Relaxed structures from a DFT study of an O vacancy near the interface of amorphous HfO2 on amorphous InGaZn4O7

They can include metastable forms and reference structures, such as a clean host or a free molecule. Learned potentials proposed many of the starting structures, and made any amorphous part.

A reaction's end (Ga11H2Hf40In11O156Zn44), relaxed in r2SCAN:
264
Lattice="11 0 0 0 11 0 0 0 26.5684" pbc="T T T"
O 4.488 8.54 0.13
O 10.947 7.111 0.565
O 2.976 6.464 0.66
In 1.479 2.497 0.84
O 6.793 8.983 0.962
O 9.649 9.5 1
Zn 0.154 10.698 0.998
Zn 7.38 7.13 1.093
O 6.204 5.565 1.285
O 1.996 10.014 1.297
Zn 5.887 1.83 1.415
Zn 2.939 8.369 1.423
O 1.302 4.46 1.471
In 7.969 10.558 1.636
O 5.251 10.988 1.578
O 10.87 1.546 2.034
Zn 4.455 6 1.978
Zn 3.39 0.084 2.134
Zn 10.145 7.907 2.17
O 7.781 1.492 2.341
O 2.645 1.861 2.472
Zn 5.575 9.123 2.546
O 5.388 3.294 2.559
O 8.926 4.131 2.674
Zn 6.95 4.377 2.674
Ga 9.321 2.363 2.771
O 8.415 7.238 2.807
O 4.259 7.795 2.881
Zn 1.472 5.166 3.214
O 3.451 5.424 3.611
O 7.063 9.961 3.625
Zn 0.998 1.83 3.706
In 3.739 3.223 3.735
O 0.123 6.494 3.669
O 10.27 9.165 3.934
O 3.993 10.583 4.007
In 9.061 5.7 4.128
Zn 5.793 0.252 4.37
O 1.724 3.518 4.447
Zn 8.23 8.67 4.444
O 9.965 1.879 4.521
O 7.1 4.885 4.611
Ga 3.625 7.048 4.601
O 2.197 8.356 4.56
Zn 10.144 10.941 4.706
Ga 0.414 7.947 4.774
O 5.041 2.068 5.019
O 1.277 0.298 5.092
Ga 2.743 10.033 5.165
Zn 6.381 3.367 5.457
O 8.288 7.195 5.683
O 5.056 7.384 5.713
Zn 1.059 4.688 5.919
O 10.061 4.958 5.874
Zn 9.574 3.066 6.102
Zn 6.54 6.149 6.083
O 8.915 10.412 6.115
O 2.389 6.098 6.264
O 6.014 10.858 6.387
Ga 1.191 1.353 6.64
O 0.11 7.938 6.586
O 7.775 2.43 6.732
Zn 5.38 8.994 6.729
Zn 4.685 1.318 6.76
Ga 7.699 0.513 6.928
O 0.468 2.995 6.94
O 5.363 4.509 6.863
O 3.3 9.489 6.879
In 9.483 6.572 7.329
O 2.866 1.136 7.389
Zn 10.21 9.575 7.357
Zn 3.728 5.311 7.466
Zn 2.01 7.672 7.548
O 0.13 0.3 7.727
O 7.644 5.529 7.967
O 6.364 8.351 8.335
In 6.599 3.66 8.4
O 5.244 2.029 8.502
Ga 2.683 10.467 8.458
O 7.725 0.283 8.745
Zn 0.663 3.886 8.727
O 10.688 5.558 8.739
O 9.41 8.401 8.743
O 3.513 6.905 8.842
O 2.626 4.158 8.87
O 1.491 9.089 8.855
Zn 3.334 2.371 9.202
Zn 4.652 8.367 9.436
Ga 0.27 0.934 9.461
Zn 5.791 0.545 9.592
In 6.751 6.465 9.595
O 4.235 10.268 9.564
O 2.078 0.787 9.827
In 7.714 9.351 9.791
O 10.748 2.608 9.878
O 5.362 4.901 10.007
In 10.937 8.941 10.287
Zn 8.297 1.377 10.422
O 7.388 3.134 10.392
In 3.311 5.503 10.436
O 10.133 10.888 10.402
Ga 10.292 5.906 10.473
O 6.08 8.007 10.846
O 8.44 6.126 10.877
O 4.063 2.144 11.049
O 6.937 0.006 11.095
O 0.551 7.117 11.052
Zn 5.594 3.37 11.348
In 3.388 0.029 11.5
O 8.942 8.872 11.492
Zn 8.423 4.275 11.64
Zn 10.809 2.639 11.846
O 10.43 4.562 11.753
O 1.643 9.827 11.893
O 2.287 4.614 12.077
O 3.74 6.908 12.072
Zn 2.104 7.975 12.082
Zn 9.37 10.639 12.241
O 9.101 1.63 12.286
Zn 2.755 2.686 12.454
Zn 8.281 7.393 12.536
O 4.739 9.777 12.536
Ga 5.181 7.991 12.556
Zn 6.388 10.807 12.948
O 1.013 1.815 13.133
O 5.154 4.054 13.129
Zn 0.577 5.533 13.063
O 6.526 7.061 13.439
O 3.742 0.978 13.457
O 8.178 4.131 13.562
Zn 3.514 5.182 13.571
Zn 1.051 10.837 13.556
O 1.399 7.247 13.715
O 6.548 1.646 13.762
O 9.568 6.691 13.836
Ga 8.277 2.296 13.856
O 10.226 10.023 13.859
Zn 6.464 5.099 14.027
Zn 10.725 8.168 14.323
O 7.192 9.626 14.285
O 2.989 3.253 14.413
Zn 4.071 10.359 14.64
Hf 4.84 2.294 14.684
O 10.988 4.349 14.65
O 4.505 8.366 14.718
O 2.097 9.985 14.985
Hf 1.17 2.807 15.082
O 9.311 1.522 15.156
Hf 9.284 5.3 15.316
O 3.146 5.905 15.354
Hf 2.561 7.841 15.366
Hf 8.772 10.349 15.397
Hf 6.526 7.899 15.533
O 7.283 5.944 15.619
O 4.791 0.767 16.039
O 5.196 3.871 15.957
O 0.649 7.883 16.106
O 8.483 8.368 16.113
O 0.846 1.267 16.232
O 8.238 3.78 16.202
O 7.581 0.459 16.597
O 10.319 9.997 16.595
O 1.97 3.53 16.839
O 5.331 6.575 16.982
O 5.887 9.124 17.038
Hf 1.336 10.387 16.996
Hf 3.506 4.832 17.061
O 9.802 6.032 17.09
Hf 8.808 2.093 17.201
O 2.903 8.823 17.161
Hf 6.66 4.715 17.37
Hf 10.158 8.019 17.465
Hf 5.857 0.102 17.707
O 10.287 3.518 18.031
Hf 4.468 7.96 18.185
O 10.148 1.009 18.336
O 7.268 2.828 18.283
O 2.077 0.629 18.37
Hf 0.981 2.296 18.405
O 3.008 6.291 18.361
O 4.925 4.282 18.458
O 0.422 9.347 18.62
O 7.706 5.829 18.716
O 8.806 8.664 18.915
O 4.656 9.914 18.976
O 7.441 0.232 19.07
O 5.097 1.508 19.206
Hf 9.602 5.13 19.152
O 0.248 6.76 19.204
O 2.283 3.802 19.292
Hf 9.337 10.62 19.597
O 5.654 7.452 19.808
Hf 4.185 3.256 20.049
Hf 1.811 5.653 20.111
Hf 7.186 1.994 20.301
O 8.638 3.644 20.323
Hf 7.682 7.706 20.288
Hf 1.098 8.803 20.39
O 0.579 2.055 20.465
Hf 4.314 10.983 20.592
O 10.919 4.709 20.748
O 2.731 7.559 20.676
O 8.948 1.131 20.862
O 8.963 6.399 20.943
O 2.392 10.262 20.969
O 10.887 10.369 21.042
O 3.326 1.715 21.142
O 5.886 3.411 21.102
O 3.583 4.991 21.213
O 8.368 9.513 21.281
O 6.1 0.544 21.441
Hf 9.973 2.78 21.548
Hf 4.725 7.335 21.656
Hf 1.55 0.907 21.859
O 0.077 7.89 21.919
O 4.715 9.408 21.889
O 6.741 8.008 22.174
O 1.408 5.84 22.353
Hf 10.212 5.927 22.473
O 5.868 5.877 22.552
O 7.878 2.573 22.654
Hf 6.558 10.056 22.714
Hf 9.87 9.898 22.838
O 1.769 3.069 22.925
O 10.803 1.206 22.953
Hf 6.534 4.059 22.973
Hf 2.921 4.596 23.142
O 10.342 3.955 23.196
O 3.632 7.135 23.336
Hf 1.598 7.649 23.443
O 8.338 5.481 23.496
O 0.905 9.617 23.532
O 8.243 10.934 23.479
O 4.63 3.473 23.626
O 9.031 8.176 23.676
O 2.451 0.744 23.778
Hf 7.185 7.094 24.072
O 5.726 0.579 24.227
Hf 0.482 2.46 24.517
O 0.077 6.802 24.508
O 6.157 8.909 24.516
Hf 7.747 1.498 24.655
Hf 4.063 1.841 24.829
Zn 9.137 4.149 24.886
O 2.489 5.614 24.878
H 9.89 10.011 24.874
O 7.181 3.554 24.967
O 9.521 2.111 25.139
O 2.433 8.412 25.147
O 5.708 6.083 25.183
Hf 1.921 10.377 25.256
O 2.381 2.861 25.533
Hf 3.978 7.072 25.471
Hf 9.916 8.22 25.612
O 10.979 4.134 25.732
O 3.748 0.066 25.894
O 8.248 7.145 25.909
O 0.782 0.917 26.054
H 0.461 9.387 26.068
Hf 5.613 10.152 26.096
O 7.307 0.393 26.32
Zn 5.931 4.383 26.259
O 5.096 2.607 26.36
Hf 1.093 5.655 26.422
